Relaxed structures from a DFT study of the aqueous cleavage of the Si-H bond of Si(NH2)3-H (a cluster model of hydrogen-rich nitride or polysilazane) by water; 3 further explicit waters

They can include metastable forms and fragments. Learned potentials proposed many of the starting structures.

The reactants' complex (15 H, 3 N, 4 O and 1 Si atoms, singlet), relaxed in B3LYP-D4 in a continuum of water:
23
pbc="F F F"
N -1.294 1.097 0.368
Si -1.177 -0.362 1.293
N -0.289 0.096 2.709
N -0.338 -1.539 0.344
H -2.488 -0.999 1.586
O 1.405 0.111 -2.97
O 2.374 0.687 1.696
O -0.928 -1.209 -2.393
O 1.298 1.723 -0.681
H -1.544 1.945 0.88
H -1.869 1.051 -0.475
H -0.154 -0.628 3.417
H -0.574 0.957 3.181
H 0.673 -1.423 0.248
H -0.538 -2.518 0.557
H 1.278 0.631 -3.778
H 0.556 -0.384 -2.846
H 1.503 0.476 2.11
H 2.118 1.044 0.816
H -0.774 -1.38 -1.424
H -1.004 -2.087 -2.796
H 1.381 1.176 -1.495
H 0.385 1.531 -0.347

The products' complex (15 H, 3 N, 4 O and 1 Si atoms, singlet), relaxed in B3LYP-D4 in a continuum of water:
23
pbc="F F F"
N -0.54 1.513 -1.668
Si 0.368 0.513 -0.199
N 1.84 1.331 -0.593
N 1.314 -0.299 1.396
H -0.737 0.094 3.749
O -1.288 -1.382 -3.003
O -1.075 -2.671 0.893
O -0.061 -0.928 -0.759
O -0.71 1.311 0.83
H -0.163 1.276 -2.59
H -1.535 1.275 -1.692
H -0.663 0.815 3.982
H 2.738 1.066 -0.198
H 2.085 -0.897 1.084
H 0.683 -0.908 1.925
H -0.804 -1.207 -2.127
H -1.271 -2.344 -3.111
H 1.967 1.831 -1.469
H -0.483 2.531 -1.571
H 1.71 0.374 2.06
H -0.696 -1.982 0.251
H -1.991 -2.396 1.04
H -0.686 1.082 1.769

An intermediate (15 H, 3 N, 4 O and 1 Si atoms, singlet), relaxed in B3LYP-D4 in a continuum of water:
23
pbc="F F F"
N 0.239 -0.55 2.145
Si -0.017 -0.975 0.182
N 1.598 -1.576 0.124
N -0.3 -1.619 -1.714
H -1.104 -1.906 0.591
O 1.303 2.42 0.526
O -2.248 1.741 1.33
O -1.167 1.534 -2.477
O -0.428 0.547 -0.169
H 0.473 -1.364 2.721
H 0.965 0.156 2.307
H 2.269 -1.454 0.876
H 2.05 -1.892 -0.73
H -0.182 -2.631 -1.82
H -1.253 -1.398 -2.014
H 0.667 1.693 0.245
H 2.075 2.308 -0.046
H -1.55 1.287 0.764
H -0.629 -0.158 2.522
H 0.326 -1.17 -2.391
H -0.435 1.381 -3.091
H -1.791 2.497 1.724
H -0.861 1.129 -1.604

An intermediate (15 H, 3 N, 4 O and 1 Si atoms, singlet), relaxed in B3LYP-D4 in a continuum of water:
23
pbc="F F F"
N -1.011 1.31 -0.248
Si -1.018 -0.356 -0.782
N 0.123 -1.515 -0.107
N -2.168 -0.752 0.937
H -2.193 -0.9 -1.516
O 2.362 1.273 -1.588
O 1.441 1.955 1.032
O -0.052 0.047 -2.186
O 1.816 -0.652 1.952
H 0.551 1.752 0.637
H -1.732 1.639 0.391
H -0.25 -2.305 0.418
H 0.814 -1.867 -0.769
H -1.697 -0.515 1.816
H -3.051 -0.233 0.923
H 1.522 0.825 -1.849
H 2.178 1.572 -0.671
H 1.224 -0.95 1.202
H -0.887 1.998 -0.989
H -2.421 -1.743 0.996
H 0.08 -0.689 -2.8
H 1.68 1.107 1.468
H 2.692 -1.002 1.732

An intermediate (15 H, 3 N, 4 O and 1 Si atoms, singlet), relaxed in B3LYP-D4 in a continuum of water:
23
pbc="F F F"
N 0.766 -0.71 -1.489
Si 0.838 -0.122 0.439
N -0.447 1.134 0.153
N 1.004 0.401 2.393
H 1.892 -1.197 0.685
O -1.879 0.946 -2.123
O -2.58 -1.501 -0.851
O 2.078 1.064 0.01
O -0.456 -1.278 0.862
H 1.561 -1.311 -1.718
H -0.083 -1.236 -1.713
H -1.217 1.065 0.819
H -1.314 1.068 -1.275
H 1.748 -0.123 2.863
H 0.141 0.222 2.914
H -2.464 -0.682 -1.38
H -2.563 1.629 -2.07
H -0.084 2.085 0.224
H 0.803 0.088 -2.129
H 1.226 1.394 2.505
H 2.959 0.667 0.01
H -1.835 -1.454 -0.2
H -0.091 -2.148 1.072

An intermediate (15 H, 3 N, 4 O and 1 Si atoms, singlet), relaxed in B3LYP-D4 in a continuum of water:
23
pbc="F F F"
N -0.62 0.005 -1.34
Si -0.608 0.695 0.508
N -1.97 1.668 0.134
N -0.635 1.41 2.345
H 1.406 -1.856 -1.859
O 2.711 0.166 -1.4
O 0.05 -3.047 -0.201
O 0.942 1.277 0.368
O -0.772 -0.823 1.162
H -1.503 -0.463 -1.565
H -0.506 0.756 -2.029
H -2.428 2.289 0.794
H 3.514 -0.095 -0.923
H 0.123 1 2.897
H -1.506 1.199 2.842
H 0.659 -2.613 -0.893
H 2.234 -0.711 -1.603
H -2.414 1.7 -0.779
H 0.134 -0.689 -1.542
H -0.508 2.426 2.38
H 1.56 0.894 -0.303
H 0.646 -3.563 0.363
H -0.509 -1.623 0.642

A reactant or product on its own (7 H, 3 N and 1 Si atoms, singlet), relaxed in B3LYP-D4 in a continuum of water:
11
pbc="F F F"
N -0.957 -1.226 -0.567
Si -0.225 0.054 0.326
N 1.345 -0.525 0.71
N 0.04 1.616 -0.352
H -1.967 -1.214 -0.706
H -0.493 -1.598 -1.395
H -1.186 0.306 1.435
H 2.038 0.096 1.121
H 1.48 -1.484 1.021
H -0.754 2.248 -0.451
H 0.678 1.726 -1.14
